Relaxed structures: P-6m2 MoP(10-10) on Pmc21 ScAlN2(010) [wurtzite (10-10)]

3 cells of MoP(10-10) on 2 of ScAlN2(010), with [0001] along [100]; the film is strained by +4.5% and +1.9% in the plane and −2.0% along its normal. The learned potential PET-MAD placed the film on the substrate, for up to three pairs of terminations. DFT then relaxed up to 6 Å on each side of the interface, with the rest of the substrate held and the rest of the film rigid, and the same atoms of each slab alone.

The interface (16 Al, 15 Mo, 32 N, 15 P and 16 Sc atoms), relaxed in r2SCAN+rVV10:
94
Lattice="3.3217 0 0 0 9.8678 0 0 0 50.4" pbc="T T F"
N 3.315 2.862 7.711
Sc 3.316 4.903 7.686
N 3.315 7.796 7.711
Sc 3.316 9.837 7.686
Al 1.654 2.433 8.548
Al 1.654 7.367 8.548
N 1.654 0.511 8.693
N 1.654 5.445 8.693
N 1.655 2.97 10.362
N 1.655 7.904 10.362
Al 1.656 4.844 10.482
Al 1.656 9.778 10.482
N 3.317 0.309 11.387
Sc 3.318 2.473 11.434
N 3.317 5.243 11.387
Sc 3.318 7.407 11.434
Sc 0 0.003 13.504
Sc 0 4.937 13.504
N 0 2.775 13.552
N 0 7.709 13.552
Al 1.661 2.375 14.479
Al 1.661 7.309 14.479
N 1.661 0.497 14.598
N 1.661 5.431 14.598
N 1.661 2.964 16.25
N 1.661 7.898 16.25
Al 1.661 4.842 16.369
Al 1.661 9.776 16.369
N 0 0.308 17.296
Sc 0 2.47 17.344
N 0 5.242 17.296
Sc 0 7.404 17.344
Sc 0 0.003 19.419
Sc 0 4.937 19.419
N 0 2.775 19.467
N 0 7.709 19.467
Al 1.661 2.375 20.394
Al 1.661 7.309 20.394
N 1.661 0.497 20.513
N 1.661 5.431 20.513
N 1.661 2.964 22.166
N 1.661 7.898 22.166
Al 1.661 4.842 22.284
Al 1.661 9.776 22.284
N 0 0.308 23.212
N 0 5.242 23.212
Sc 0 2.47 23.259
Sc 0 7.404 23.259
N 3.315 2.773 25.346
Sc 3.315 4.948 25.329
Sc 3.315 9.863 25.339
N 3.315 7.716 25.373
Al 1.654 2.334 26.252
Al 1.654 7.364 26.312
N 1.654 5.474 26.437
N 1.653 0.456 26.457
N 1.653 2.939 27.962
Al 1.653 4.753 28.134
N 1.654 7.938 28.091
Al 1.653 9.82 28.291
Sc 3.314 2.643 29.119
N 3.313 5.04 29.117
Sc 3.314 7.248 29.1
N 3.313 0.481 29.197
P 3.31 4.638 30.924
P 3.31 0.847 30.96
P 3.309 7.756 31.454
Mo 1.649 2.774 31.848
Mo 1.649 6.085 32.179
Mo 1.649 9.365 32.245
P 3.31 2.781 33.701
P 3.309 6.013 33.973
P 3.309 9.402 34.035
Mo 1.649 1.198 34.775
Mo 1.649 4.366 34.761
Mo 1.649 7.699 34.828
P 3.31 1.133 36.628
P 3.31 4.422 36.628
P 3.31 7.711 36.628
Mo 1.649 2.778 37.529
Mo 1.649 6.067 37.529
Mo 1.649 9.356 37.529
P 3.305 2.776 39.377
P 3.305 6.066 39.377
P 3.305 9.355 39.377
Mo 1.647 1.131 40.264
Mo 1.647 4.42 40.264
Mo 1.647 7.709 40.264
P 3.308 1.129 42.173
P 3.308 4.419 42.173
P 3.308 7.708 42.173
Mo 1.647 2.775 42.764
Mo 1.647 6.064 42.764
Mo 1.647 9.353 42.764

The strained slab of P-6m2 MoP(10-10) alone (15 Mo and 15 P atoms), relaxed in r2SCAN+rVV10:
30
Lattice="3.3217 0 0 0 9.8678 0 0 0 25.6" pbc="T T F"
P 3.303 1.127 6.919
P 3.303 4.416 6.919
P 3.303 7.705 6.919
Mo 1.642 2.771 7.911
Mo 1.642 6.061 7.911
Mo 1.642 9.349 7.911
P 3.303 2.771 9.685
P 3.303 6.06 9.685
P 3.303 9.35 9.685
Mo 1.642 1.126 10.576
Mo 1.642 4.416 10.576
Mo 1.642 7.705 10.576
P 3.303 1.127 12.409
P 3.303 4.416 12.409
P 3.303 7.705 12.409
Mo 1.642 2.771 13.311
Mo 1.642 6.061 13.311
Mo 1.642 9.35 13.311
P 3.299 2.77 15.158
P 3.299 6.06 15.158
P 3.299 9.349 15.158
Mo 1.641 1.125 16.045
Mo 1.641 4.414 16.045
Mo 1.641 7.703 16.045
P 3.301 1.123 17.955
P 3.301 4.412 17.955
P 3.301 7.702 17.955
Mo 1.641 2.769 18.546
Mo 1.641 6.058 18.546
Mo 1.641 9.347 18.546
